Relaxed point defects in Hg4CdTeSe4 (I-4m2)

Each is one defect in a periodic cell, named by the atoms that it adds and removes. Nearby atoms may have rearranged, and its site needn't be the most stable one. Unless it was free, the lattice is the bulk crystal's, which may come from another functional.

One Cd vacancy (Cd4Hg20Se20Te5), relaxed in r2SCAN+rVV10:
49
Lattice="8.8064 4.4032 0 4.4032 -8.8064 0 19.8143 -11.008 -15.4623" pbc="T T T"
Cd 24.209 -15.479 -15.415
Cd 28.63 -10.939 -15.42
Se 24.209 -17.82 -14.202
Se 19.819 -13.003 -14.204
Se 24.203 -13.223 -13.986
Se 28.638 -13.193 -13.987
Se 24.219 -8.806 -13.962
Hg 21.869 -8.77 -12.657
Hg 26.567 -8.85 -12.651
Hg 21.862 -13.25 -12.626
Hg 17.766 -8.762 -12.62
Hg 26.422 -13.212 -12.524
Se 17.615 -11.009 -11.045
Se 22.008 -11.007 -11.04
Se 26.423 -10.989 -10.987
Se 17.608 -6.601 -10.996
Se 22.015 -6.63 -10.99
Hg 15.451 -11.031 -9.52
Hg 19.81 -11.009 -9.547
Hg 24.174 -10.992 -9.526
Hg 15.412 -6.611 -9.466
Hg 19.812 -6.592 -9.485
Te 15.427 -13.215 -7.724
Te 15.406 -8.83 -7.73
Te 19.786 -8.816 -7.739
Te 15.4 -4.384 -7.73
Te 19.843 -4.384 -7.731
Hg 8.788 -4.403 -5.995
Hg 17.626 -4.398 -5.991
Hg 17.597 -8.856 -5.936
Hg 13.226 -8.761 -5.922
Hg 13.216 -4.405 -5.917
Se 8.808 -6.602 -4.467
Se 17.594 -6.603 -4.482
Se 8.824 -2.207 -4.474
Se 13.216 -6.594 -4.412
Se 13.209 -2.212 -4.414
Hg 6.601 -2.204 -2.935
Hg 6.652 -6.761 -2.838
Hg 15.465 -6.455 -2.808
Hg 10.963 -6.447 -2.838
Hg 10.963 -2.349 -2.81
Se 6.619 -4.422 -1.475
Se 6.592 0.018 -1.479
Se 11.01 0 -1.5
Se 6.401 -8.802 -1.256
Se 11.217 -4.407 -1.257
Cd 8.876 -4.411 -0.046
Cd 4.339 0.009 -0.046

One Te vacancy (Cd5Hg20Se20Te4), relaxed in r2SCAN+rVV10:
49
Lattice="8.8064 4.4032 0 4.4032 -8.8064 0 19.8143 -11.008 -15.4623" pbc="T T T"
Cd 24.208 -15.431 -15.438
Cd 19.81 -10.993 -15.434
Se 24.218 -17.614 -13.958
Se 19.815 -13.221 -13.99
Se 24.236 -13.203 -13.998
Se 28.635 -13.221 -14.009
Se 24.217 -8.809 -13.997
Hg 26.452 -13.292 -12.459
Hg 22.028 -13.206 -12.46
Hg 26.405 -8.734 -12.453
Hg 17.573 -8.793 -12.393
Hg 22.06 -8.829 -12.395
Se 26.426 -11.014 -10.99
Se 17.748 -10.991 -10.897
Se 21.866 -11.03 -10.917
Se 17.775 -6.587 -10.922
Se 21.89 -6.629 -10.899
Hg 15.416 -11.014 -9.71
Hg 24.138 -11.321 -9.637
Hg 15.504 -6.304 -9.64
Hg 19.823 -10.153 -8.966
Hg 19.812 -7.467 -8.976
Te 15.258 -13.328 -7.934
Te 15.578 -8.696 -7.935
Te 19.864 -4.791 -7.906
Te 15.373 -4.023 -7.909
Hg 13.313 -8.742 -6.303
Hg 13.121 -4.472 -6.303
Hg 17.618 -4.402 -6.294
Hg 17.216 -8.857 -5.726
Hg 9.214 -4.359 -5.727
Se 13.225 -6.606 -4.656
Se 8.799 -6.678 -4.573
Se 17.625 -6.535 -4.577
Se 13.209 -2.319 -4.549
Se 8.819 -2.091 -4.549
Hg 11.052 -6.644 -3.083
Hg 15.389 -6.568 -3.06
Hg 6.609 -6.606 -2.996
Hg 6.605 -2.219 -3.007
Hg 11.012 -2.206 -2.95
Se 6.599 -8.814 -1.498
Se 6.601 -4.407 -1.508
Se 11.025 -4.448 -1.527
Se 6.619 0.002 -1.523
Se 11.018 0.033 -1.521
Cd 8.826 -4.416 -0.022
Cd 4.418 -0.002 -0.015
Cd 8.816 0.001 -0.011
